Relaxed structures from a DFT study of interstitial O near the interface of amorphous HfO2 on amorphous InGaZn4O7

They can include metastable forms and reference structures, such as a clean host or a free molecule. Learned potentials proposed many of the starting structures, and made any amorphous part.

A periodic cell (Ga11Hf40In11O158Zn44), relaxed in r2SCAN:
264
Lattice="11 0 0 0 11 0 0 0 26.5684" pbc="T T T"
O 4.374 8.615 0.112
O 2.948 6.464 0.645
O 10.936 7.119 0.552
In 1.47 2.521 0.854
O 6.762 8.961 0.903
O 9.705 9.498 0.879
Zn 7.342 7.107 1.108
Zn 0.134 10.793 1.058
O 6.175 5.553 1.327
Zn 5.905 1.784 1.415
Zn 2.854 8.366 1.427
O 1.86 9.973 1.424
O 1.281 4.484 1.477
O 5.162 10.971 1.526
In 7.972 10.505 1.584
O 10.855 1.575 2.031
Zn 4.417 6.011 1.96
Zn 3.318 0.054 2.144
Zn 10.158 7.925 2.181
O 7.796 1.432 2.327
O 2.622 1.855 2.478
Zn 5.532 9.136 2.496
O 5.389 3.236 2.561
O 8.893 4.117 2.687
Zn 6.915 4.358 2.706
Ga 9.294 2.354 2.788
O 8.42 7.25 2.786
O 4.224 7.802 2.856
Zn 1.469 5.168 3.228
O 3.452 5.417 3.609
O 7.042 9.94 3.577
Zn 0.986 1.837 3.724
In 3.74 3.208 3.74
O 0.111 6.499 3.655
O 10.265 9.166 3.91
O 3.983 10.58 4.003
In 9.041 5.704 4.129
Zn 5.788 0.232 4.369
O 1.724 3.521 4.448
O 9.965 1.871 4.523
Zn 8.207 8.68 4.458
O 7.085 4.875 4.631
Ga 3.632 7.049 4.589
O 2.194 8.344 4.573
Zn 10.149 10.931 4.721
Ga 0.406 7.945 4.77
O 5.037 2.059 5.03
O 1.273 0.29 5.095
Ga 2.743 10.023 5.171
Zn 6.375 3.357 5.495
O 8.279 7.188 5.68
O 5.061 7.379 5.696
Zn 1.053 4.68 5.931
O 10.054 4.952 5.87
Zn 9.571 3.059 6.115
Zn 6.53 6.136 6.111
O 8.903 10.381 6.103
O 2.383 6.078 6.284
O 6.019 10.837 6.37
Ga 1.192 1.342 6.649
O 0.098 7.924 6.577
O 7.779 2.413 6.737
Zn 5.378 8.977 6.741
Zn 4.688 1.292 6.764
Ga 7.698 0.494 6.934
O 0.469 2.987 6.94
O 5.363 4.497 6.896
O 3.311 9.481 6.881
In 9.476 6.56 7.338
O 2.866 1.119 7.396
Zn 10.21 9.558 7.366
Zn 3.717 5.287 7.492
Zn 2 7.644 7.557
O 0.11 0.292 7.714
O 7.642 5.511 7.989
O 6.36 8.32 8.337
In 6.599 3.637 8.439
O 5.254 2 8.498
Ga 2.687 10.447 8.464
O 7.72 0.259 8.745
Zn 0.649 3.869 8.739
O 9.418 8.376 8.743
O 10.679 5.545 8.755
O 1.476 9.078 8.835
O 2.615 4.126 8.9
O 3.505 6.871 8.858
Zn 3.344 2.345 9.216
Zn 4.651 8.334 9.441
Ga 0.259 0.912 9.454
Zn 5.776 0.534 9.63
In 6.758 6.426 9.637
O 4.224 10.235 9.582
O 2.065 0.766 9.829
O 10.685 2.579 9.84
In 7.72 9.321 9.778
O 5.371 4.855 10.049
In 10.962 8.921 10.31
Zn 8.309 1.34 10.444
O 7.41 3.097 10.431
O 10.116 10.866 10.39
In 3.312 5.471 10.466
Ga 10.285 5.892 10.495
O 8.438 6.085 10.924
O 6.067 7.977 10.851
O 4.126 2.063 11.03
O 0.557 7.089 11.071
O 6.949 10.951 11.091
Zn 5.624 3.312 11.404
O 8.954 8.823 11.479
In 3.358 10.971 11.518
Zn 8.435 4.241 11.709
Zn 10.79 2.606 11.801
O 10.44 4.533 11.76
O 1.61 9.787 11.914
O 2.327 4.543 12.115
O 3.716 6.869 12.081
Zn 2.079 7.943 12.166
Zn 9.367 10.587 12.224
O 9.114 1.564 12.367
Zn 2.844 2.624 12.448
Zn 8.3 7.389 12.591
Ga 5.172 7.914 12.559
O 4.718 9.701 12.568
Zn 6.383 10.723 12.934
O 1.064 1.815 12.979
Zn 0.591 5.426 13.096
O 5.183 3.984 13.189
O 6.526 6.991 13.425
O 3.763 0.923 13.458
O 8.195 4.049 13.631
Zn 3.541 5.086 13.627
O 6.521 1.562 13.696
Zn 1.051 10.867 13.665
O 1.408 7.107 13.767
O 10.231 9.931 13.835
Ga 8.249 2.214 13.929
O 9.542 6.654 13.921
Zn 6.51 5.067 14.007
O 7.274 9.488 14.187
Zn 10.776 8.08 14.363
O 3.049 3.161 14.458
Zn 3.99 10.223 14.569
O 10.946 4.262 14.675
O 4.498 8.232 14.744
Hf 4.892 2.17 14.788
O 2.085 9.694 14.893
Hf 1.202 2.714 14.971
O 9.18 1.423 15.33
Hf 8.845 10.261 15.313
Hf 9.312 5.275 15.43
O 3.111 5.752 15.415
Hf 2.547 7.701 15.448
Hf 6.518 7.883 15.527
O 0.967 0.906 15.614
O 7.28 5.939 15.623
O 4.468 0.587 16.056
O 5.134 3.801 16.063
O 7.16 0.233 16.211
O 0.626 7.746 16.188
O 8.458 8.365 16.171
O 8.215 3.824 16.323
O 6.786 1.637 16.413
O 10.34 9.907 16.542
O 1.803 3.381 16.809
Hf 1.35 10.358 16.91
O 5.337 6.587 16.999
O 5.842 9.107 17.037
Hf 3.388 4.671 17.121
O 9.768 6.008 17.248
O 2.861 8.824 17.201
Hf 8.697 2.114 17.385
Hf 6.568 4.837 17.36
Hf 10.154 8.007 17.547
Hf 5.673 0.132 17.634
O 2.051 0.775 18.086
O 10.267 0.994 18.179
O 10.177 3.453 18.203
Hf 4.446 7.965 18.186
O 2.965 6.274 18.283
Hf 0.949 2.348 18.48
O 4.896 4.307 18.5
O 7.66 0.652 18.73
O 7.551 3.356 18.651
O 0.322 9.53 18.671
O 7.555 6.055 18.761
O 8.742 8.814 18.892
O 4.664 9.944 18.964
O 5.139 1.565 19.215
O 2.326 3.857 19.187
Hf 9.165 4.901 19.28
O 0.43 7.087 19.347
Hf 9.45 10.684 19.54
O 5.586 7.524 19.835
Hf 4.174 3.285 20.089
Hf 1.807 5.74 20.051
Hf 7.641 7.763 20.226
Hf 1.082 8.812 20.391
O 0.746 2.009 20.48
Hf 7.221 2.084 20.452
Hf 4.373 0.017 20.577
O 10.895 4.724 20.631
O 2.771 7.605 20.645
O 2.423 10.362 20.587
O 9.072 1.289 20.763
O 8.983 6.477 20.848
O 8.563 3.782 20.869
O 5.859 3.507 21.119
O 10.883 10.401 21.066
O 3.389 1.705 21.234
O 3.526 5.018 21.19
O 6.249 0.469 21.327
O 8.363 9.614 21.272
Hf 10.213 2.794 21.564
Hf 4.677 7.442 21.687
Hf 1.628 0.734 21.875
O 4.71 9.505 21.929
O 6.73 8.021 22.126
O 10.932 8.02 22.07
O 1.352 5.947 22.289
Hf 10.162 5.929 22.422
O 7.548 2.382 22.73
O 5.71 5.941 22.653
Hf 6.629 10.048 22.709
O 10.843 1.208 22.919
O 1.671 3.231 22.903
Hf 9.887 9.884 22.851
Hf 6.526 4.114 22.991
O 1.617 9.742 23.027
Hf 2.897 4.671 23.115
O 10.288 3.983 23.209
O 8.252 5.519 23.398
O 3.536 7.32 23.367
Hf 1.507 7.712 23.467
O 4.589 3.524 23.642
O 8.29 10.892 23.599
O 2.354 1.003 23.819
O 8.826 8.28 23.768
Hf 7.093 7.101 24.086
O 5.694 0.581 24.227
Hf 0.514 2.475 24.513
O 10.927 6.729 24.472
O 6.056 8.896 24.492
Hf 7.706 1.528 24.659
O 2.419 5.687 24.83
O 10.762 9.697 24.754
Hf 4.059 1.899 24.853
Zn 9.137 4.174 24.909
O 7.207 3.638 24.989
Hf 1.832 10.43 25.042
O 9.522 2.109 25.069
O 5.589 6.125 25.257
O 2.109 8.405 25.298
Hf 3.892 7.154 25.458
O 2.385 2.937 25.582
Hf 9.837 8.105 25.639
O 3.651 0.05 25.793
O 10.966 4.113 25.753
O 8.177 7.004 25.9
O 0.795 0.901 26.058
Hf 5.542 10.184 26.054
O 7.245 0.401 26.335
Zn 5.915 4.42 26.279
O 5.134 2.61 26.359
Hf 1.08 5.651 26.406

A periodic cell (Ga11Hf40In11O158Zn44, charge -2), relaxed in r2SCAN:
264
Lattice="11 0 0 0 11 0 0 0 26.5684" pbc="T T T"
O 4.345 8.613 0.125
O 10.921 7.125 0.552
O 2.916 6.474 0.656
In 1.455 2.515 0.844
O 6.744 8.95 0.898
O 9.692 9.501 0.869
Zn 0.138 10.779 1.049
Zn 7.335 7.097 1.097
O 6.161 5.548 1.344
Zn 5.904 1.764 1.401
Zn 2.83 8.359 1.45
O 1.265 4.479 1.468
O 1.821 9.947 1.539
O 5.143 10.956 1.534
In 7.958 10.491 1.585
O 10.851 1.569 2.027
Zn 4.404 6.026 1.959
Zn 3.304 0.043 2.156
Zn 10.148 7.932 2.174
O 7.799 1.415 2.337
O 2.619 1.853 2.464
Zn 5.516 9.118 2.492
O 5.408 3.202 2.576
O 8.889 4.108 2.687
Zn 6.91 4.351 2.711
Ga 9.293 2.345 2.788
O 8.415 7.242 2.776
O 4.209 7.793 2.88
Zn 1.469 5.16 3.215
O 3.453 5.395 3.596
O 7.028 9.925 3.573
Zn 0.987 1.822 3.715
In 3.744 3.193 3.733
O 0.111 6.491 3.655
O 10.252 9.158 3.912
O 3.967 10.589 4.018
In 9.036 5.703 4.124
Zn 5.777 0.203 4.388
O 1.722 3.507 4.433
O 9.965 1.864 4.523
Zn 8.199 8.692 4.478
O 7.084 4.867 4.635
Ga 3.601 7.011 4.626
O 2.184 8.342 4.575
Zn 10.144 10.925 4.73
Ga 0.4 7.94 4.769
O 5.037 2.046 5.033
O 1.259 0.279 5.091
Ga 2.734 10.014 5.181
Zn 6.376 3.342 5.496
O 8.277 7.185 5.67
O 5.049 7.364 5.708
Zn 1.05 4.681 5.906
O 10.047 4.946 5.859
Zn 9.568 3.052 6.117
Zn 6.522 6.13 6.116
O 8.881 10.362 6.093
O 2.394 6.076 6.216
O 6 10.804 6.38
Ga 1.188 1.34 6.642
O 0.099 7.924 6.578
O 7.778 2.394 6.728
Zn 4.691 1.279 6.768
Zn 5.318 8.934 6.835
Ga 7.676 0.472 6.94
O 0.481 2.996 6.921
O 5.346 4.479 6.883
O 3.289 9.464 6.892
In 9.464 6.569 7.334
O 2.863 1.097 7.368
Zn 10.21 9.566 7.374
Zn 3.723 5.318 7.484
Zn 2.007 7.665 7.563
O 0.049 0.337 7.689
O 7.621 5.528 7.965
In 6.58 3.655 8.442
O 6.272 8.302 8.416
O 5.249 2 8.491
Ga 2.699 10.451 8.487
O 7.684 0.247 8.748
Zn 0.654 3.876 8.721
O 10.682 5.546 8.719
O 9.376 8.389 8.726
O 3.47 6.862 8.778
O 1.424 9.133 8.81
O 2.608 4.139 8.911
Zn 3.341 2.363 9.217
Ga 0.258 0.933 9.437
In 6.768 6.463 9.636
O 4.214 10.225 9.62
Zn 5.756 0.556 9.673
Zn 4.572 8.273 9.699
O 2.066 0.806 9.797
O 10.689 2.602 9.827
In 7.684 9.336 9.825
O 5.374 4.895 10.037
In 10.915 8.957 10.296
Zn 8.326 1.353 10.43
O 7.423 3.118 10.402
O 10.085 10.909 10.359
In 3.3 5.499 10.469
Ga 10.327 5.909 10.469
O 8.482 6.076 10.88
O 6.245 8.017 10.941
O 4.154 2.095 11.004
O 0.593 7.126 10.976
O 6.96 0.009 11.124
Zn 5.642 3.345 11.392
In 3.375 0.023 11.549
O 3.763 7.298 11.548
O 8.996 8.846 11.479
Zn 8.497 4.245 11.678
O 10.532 4.563 11.733
Zn 10.84 2.629 11.792
O 1.591 9.899 11.892
Zn 2.064 8.046 12.07
O 2.496 4.64 12.237
Zn 9.397 10.626 12.238
O 9.145 1.611 12.328
Zn 2.958 2.634 12.543
Zn 8.317 7.375 12.55
Ga 5.173 7.955 12.626
O 4.771 9.761 12.577
O 1.109 1.881 12.987
Zn 6.406 10.781 12.983
Zn 0.616 5.469 13.129
O 5.232 3.956 13.184
O 3.828 0.969 13.442
O 6.557 6.97 13.416
O 8.234 4.065 13.579
O 1.448 7.187 13.653
Zn 1.035 10.904 13.677
O 6.581 1.567 13.82
O 10.265 9.955 13.799
Ga 8.306 2.245 13.912
Zn 3.637 4.901 13.892
O 9.587 6.635 13.866
Zn 6.559 5.053 13.992
Zn 10.768 8.108 14.322
O 7.253 9.518 14.251
Zn 4.002 10.222 14.515
O 3.081 3.078 14.583
O 4.472 8.101 14.572
O 10.961 4.299 14.673
O 2.093 9.718 14.884
Hf 5.028 2.186 14.984
Hf 1.196 2.735 15
O 9.157 1.404 15.287
Hf 2.499 7.703 15.389
Hf 8.848 10.185 15.39
Hf 9.354 5.33 15.486
O 2.951 5.752 15.46
Hf 6.553 7.82 15.518
O 0.944 0.928 15.621
O 7.312 5.874 15.631
O 5.017 4.102 15.907
O 4.56 0.464 15.978
O 0.596 7.491 16.105
O 8.53 8.214 16.132
O 8.315 3.789 16.288
O 10.493 9.75 16.435
O 6.381 2.11 16.701
O 1.735 3.431 16.846
O 7.743 10.963 16.792
O 5.822 9.113 16.891
Hf 1.399 10.388 16.912
O 5.34 6.601 16.96
Hf 3.323 4.73 17.182
O 2.85 8.803 17.154
Hf 8.507 1.983 17.293
Hf 6.538 4.649 17.28
O 9.772 5.955 17.36
Hf 5.882 0.212 17.54
Hf 10.241 7.966 17.559
O 2.043 0.821 18.084
Hf 4.506 8.029 18.095
O 10.184 0.93 18.153
O 10.126 3.381 18.259
O 4.863 4.232 18.447
O 2.974 6.308 18.367
Hf 0.883 2.366 18.477
O 0.395 9.509 18.623
O 7.578 3.399 18.701
O 7.488 6.028 18.74
O 8.776 8.789 18.895
O 4.806 9.989 18.892
O 7.589 0.74 18.98
O 2.3 3.866 19.213
Hf 9.097 4.85 19.245
O 5.12 1.593 19.258
O 0.432 7.098 19.352
Hf 9.371 10.719 19.549
O 5.524 7.517 19.81
Hf 4.162 3.258 20.081
Hf 1.786 5.744 20.084
Hf 7.606 7.699 20.143
Hf 1.063 8.827 20.382
Hf 4.395 0.02 20.509
O 0.745 1.992 20.476
Hf 7.222 2.12 20.528
O 2.434 10.36 20.54
O 10.878 4.727 20.64
O 8.949 6.46 20.83
O 2.686 7.602 20.779
O 9.078 1.286 20.869
O 8.559 3.794 20.956
O 10.855 10.393 21.039
O 5.824 3.546 21.144
O 3.379 1.693 21.235
O 3.514 5.037 21.21
O 8.318 9.623 21.286
O 6.199 0.5 21.395
Hf 10.232 2.798 21.564
Hf 4.651 7.421 21.67
Hf 1.642 0.722 21.847
O 4.708 9.481 21.882
O 6.719 7.979 22.088
O 10.889 8.008 22.069
O 1.311 5.915 22.32
Hf 10.128 5.907 22.388
O 5.679 5.942 22.696
Hf 6.619 10.012 22.666
O 7.479 2.372 22.779
Hf 9.85 9.892 22.821
O 10.861 1.188 22.931
O 1.654 3.223 22.898
Hf 6.499 4.12 23.013
O 1.607 9.736 22.981
Hf 2.883 4.665 23.12
O 10.276 3.966 23.231
O 8.233 5.513 23.41
O 3.524 7.305 23.378
Hf 1.494 7.707 23.425
O 8.255 10.88 23.614
O 4.566 3.52 23.669
O 2.379 0.988 23.794
O 8.793 8.285 23.769
Hf 7.068 7.101 24.075
O 5.655 0.588 24.284
Hf 0.488 2.478 24.505
O 10.925 6.733 24.482
O 6.023 8.893 24.48
Hf 7.68 1.516 24.668
O 10.748 9.694 24.726
Hf 4.043 1.884 24.859
Zn 9.11 4.171 24.915
O 2.417 5.666 24.85
O 7.188 3.637 25.025
Hf 1.806 10.429 24.988
O 9.5 2.096 25.073
O 5.572 6.135 25.287
O 2.095 8.414 25.268
Hf 3.866 7.155 25.458
O 2.346 2.925 25.571
Hf 9.826 8.102 25.615
O 3.605 0.036 25.817
O 10.933 4.112 25.767
O 8.167 6.999 25.895
O 0.783 0.879 26.051
Hf 5.509 10.18 26.051
Zn 5.884 4.419 26.29
O 7.206 0.409 26.364
O 5.082 2.621 26.387
Hf 1.054 5.653 26.396

A periodic cell (Ga11Hf40In11O158Zn44, charge -2), relaxed in r2SCAN:
264
Lattice="11 0 0 0 11 0 0 0 26.5684" pbc="T T T"
O 4.37 8.619 0.187
O 10.967 7.126 0.576
O 2.942 6.484 0.681
In 1.467 2.511 0.838
O 6.774 8.947 0.925
O 9.713 9.492 0.89
Zn 0.152 10.78 1.041
Zn 7.361 7.086 1.121
O 6.181 5.538 1.33
Zn 5.927 1.773 1.418
O 1.28 4.471 1.464
Zn 2.853 8.354 1.509
O 1.852 9.953 1.492
In 7.989 10.488 1.612
O 5.174 10.964 1.551
O 10.856 1.569 2.013
Zn 4.435 6.013 1.98
Zn 3.322 0.046 2.152
Zn 10.165 7.925 2.195
O 7.806 1.42 2.343
O 2.632 1.852 2.459
O 5.393 3.228 2.542
Zn 5.547 9.101 2.527
O 8.893 4.107 2.693
Zn 6.914 4.346 2.719
Ga 9.305 2.347 2.792
O 8.431 7.241 2.781
O 4.24 7.779 2.908
Zn 1.478 5.156 3.213
O 3.46 5.389 3.597
O 7.046 9.934 3.588
Zn 0.997 1.825 3.7
In 3.753 3.198 3.735
O 0.122 6.484 3.655
O 10.278 9.156 3.906
O 3.978 10.586 4.009
In 9.031 5.711 4.129
Zn 5.783 0.221 4.375
O 1.73 3.504 4.431
O 9.995 1.861 4.515
O 2.195 8.347 4.546
Zn 8.232 8.745 4.548
O 7.076 4.878 4.631
Ga 3.598 6.995 4.649
Zn 10.183 10.923 4.731
Ga 0.417 7.933 4.766
O 5.058 2.06 5.011
O 1.27 0.282 5.076
Ga 2.739 10.015 5.169
Zn 6.413 3.344 5.53
O 8.283 7.192 5.673
O 5.049 7.356 5.727
Zn 1.053 4.691 5.897
O 10.051 4.952 5.854
Zn 9.58 3.057 6.116
Zn 6.529 6.128 6.124
O 8.896 10.317 6.06
O 2.4 6.09 6.188
O 5.999 10.815 6.369
Ga 1.188 1.367 6.616
O 7.804 2.366 6.65
O 0.111 7.923 6.571
Zn 4.688 1.306 6.742
Zn 5.308 8.947 6.817
Ga 7.704 0.472 6.876
O 0.495 3.022 6.922
O 5.326 4.471 6.876
O 3.276 9.466 6.88
O 2.86 1.101 7.335
In 9.465 6.573 7.329
Zn 10.255 9.57 7.392
Zn 3.72 5.351 7.479
Zn 1.982 7.675 7.571
O 0.017 0.384 7.651
O 7.614 5.538 7.945
O 6.268 8.35 8.407
O 5.209 2.003 8.491
In 6.459 3.723 8.534
Ga 2.669 10.469 8.459
O 7.717 0.264 8.681
Zn 0.668 3.913 8.73
O 10.726 5.604 8.705
O 9.397 8.398 8.735
O 3.439 6.903 8.766
O 1.367 9.175 8.778
O 2.623 4.164 8.894
Zn 3.322 2.377 9.206
Ga 0.226 0.989 9.399
Zn 5.767 0.462 9.494
In 6.775 6.526 9.602
O 4.173 10.236 9.597
Zn 4.57 8.297 9.684
O 2.035 0.828 9.76
O 10.674 2.653 9.813
In 7.736 9.361 9.794
O 5.384 4.994 9.974
In 10.935 9.021 10.344
Zn 8.273 1.364 10.409
O 7.346 3.122 10.422
Ga 10.329 5.957 10.446
O 10.084 10.963 10.351
In 3.366 5.509 10.454
O 8.483 6.137 10.842
O 6.273 8.075 10.934
O 4.024 2.153 11.045
O 0.566 7.173 11.029
O 6.905 10.982 10.992
In 3.337 0.07 11.525
O 3.8 7.331 11.536
O 9.012 8.946 11.499
Zn 8.467 4.279 11.608
Zn 5.721 2.939 11.659
O 10.502 4.597 11.69
Zn 10.677 2.646 11.806
O 1.568 9.912 11.889
Zn 2.103 8.066 12.055
O 2.419 4.751 12.181
O 9.003 1.658 12.3
Zn 9.437 10.741 12.259
Zn 2.737 2.736 12.442
Zn 8.329 7.44 12.497
Ga 5.209 8.028 12.588
O 4.724 9.817 12.568
Zn 6.422 10.774 12.847
O 0.983 1.914 12.99
Zn 0.606 5.546 13.047
O 6.343 1.705 13.215
O 5.111 4.09 13.207
O 6.588 7.046 13.411
O 3.65 0.996 13.455
O 8.244 4.152 13.515
O 1.526 7.234 13.676
Zn 1.076 10.971 13.696
O 9.65 6.734 13.77
O 10.282 10.003 13.827
Zn 3.482 5.018 13.882
Zn 6.562 5.107 13.85
Ga 7.997 2.344 13.97
Zn 10.845 8.178 14.246
O 7.173 9.611 14.216
O 2.93 3.183 14.435
Zn 4.08 10.346 14.541
O 10.994 4.424 14.638
O 4.522 8.163 14.565
Hf 4.903 2.299 14.732
O 2.189 9.825 14.916
O 9.205 1.395 15.046
Hf 1.111 2.789 15.007
Hf 8.77 10.252 15.3
Hf 9.351 5.43 15.375
Hf 2.608 7.773 15.391
O 6.774 2.709 15.493
Hf 6.49 7.763 15.532
O 2.892 5.796 15.555
O 7.258 5.779 15.588
O 0.901 0.964 15.663
O 4.823 0.65 15.971
O 4.751 3.927 16.051
O 0.663 7.867 16.098
O 8.499 8.231 16.055
O 8.703 3.857 16.343
O 10.31 9.948 16.533
O 7.679 0.244 16.658
O 1.757 3.385 16.863
O 5.251 6.655 16.852
Hf 1.333 10.349 16.87
Hf 8.805 2 17.046
O 5.907 9.106 16.965
Hf 6.581 4.303 17.082
O 9.89 6.071 17.239
O 2.918 8.789 17.177
Hf 3.297 4.708 17.252
Hf 10.163 8.066 17.458
Hf 5.907 0.053 17.643
O 1.99 0.734 18.102
O 10.149 0.972 18.237
O 7.25 2.594 18.19
O 10.249 3.432 18.242
Hf 4.503 7.937 18.16
Hf 0.92 2.334 18.543
O 4.901 4.176 18.478
O 7.542 5.433 18.491
O 3.062 6.311 18.524
O 0.358 9.448 18.626
O 8.784 8.652 18.919
O 4.731 9.895 18.94
O 7.414 0.108 19.134
Hf 9.353 5.021 19.114
O 5.109 1.487 19.241
O 2.3 3.85 19.262
O 0.422 6.983 19.42
Hf 9.363 10.614 19.538
O 5.675 7.465 19.851
Hf 4.198 3.247 20.094
Hf 1.816 5.71 20.177
Hf 7.162 1.916 20.252
O 8.52 3.591 20.406
Hf 7.656 7.846 20.378
Hf 1.044 8.779 20.389
O 0.597 2.01 20.545
Hf 4.347 10.965 20.544
O 2.39 10.326 20.573
O 10.833 4.712 20.745
O 8.957 1.118 20.819
O 8.878 6.402 20.828
O 2.685 7.593 20.868
O 5.898 3.366 21.131
O 10.843 10.338 21.055
O 3.315 1.671 21.166
O 3.606 5.021 21.238
O 8.352 9.534 21.343
O 6.126 0.534 21.489
Hf 9.945 2.744 21.565
Hf 4.69 7.357 21.687
Hf 1.572 0.73 21.83
O 4.694 9.438 21.903
O 10.902 7.95 22.077
O 6.687 8.015 22.235
O 1.375 5.872 22.352
Hf 10.178 5.892 22.393
O 7.901 2.521 22.744
O 5.777 5.872 22.667
Hf 6.543 10.075 22.79
Hf 9.896 9.881 22.886
O 10.824 1.143 22.964
O 1.759 3.225 22.966
Hf 6.562 4.045 22.956
O 1.534 9.715 22.999
O 10.302 3.93 23.204
Hf 2.977 4.657 23.173
O 8.298 5.507 23.403
O 3.598 7.236 23.397
Hf 1.56 7.685 23.41
O 4.649 3.461 23.641
O 8.277 10.89 23.6
O 2.389 0.951 23.768
O 8.826 8.282 23.825
Hf 7.104 7.068 24.122
O 5.722 0.562 24.259
Hf 0.531 2.476 24.481
O -0.001 6.743 24.502
O 6.02 8.869 24.563
Hf 7.773 1.519 24.694
O 10.757 9.707 24.799
Hf 4.059 1.864 24.857
Zn 9.149 4.165 24.888
O 2.491 5.647 24.895
O 7.201 3.609 24.987
Hf 1.823 10.42 24.996
O 9.551 2.096 25.154
O 2.167 8.412 25.238
O 5.599 6.118 25.289
Hf 3.911 7.169 25.501
O 2.403 2.895 25.575
O 10.993 4.116 25.73
Hf 9.861 8.088 25.651
O 3.65 0.021 25.789
O 8.209 6.958 25.924
O 0.823 0.884 26.051
Hf 5.544 10.174 26.108
Zn 5.914 4.394 26.281
O 7.27 0.396 26.359
O 5.132 2.582 26.364
Hf 1.093 5.657 26.402
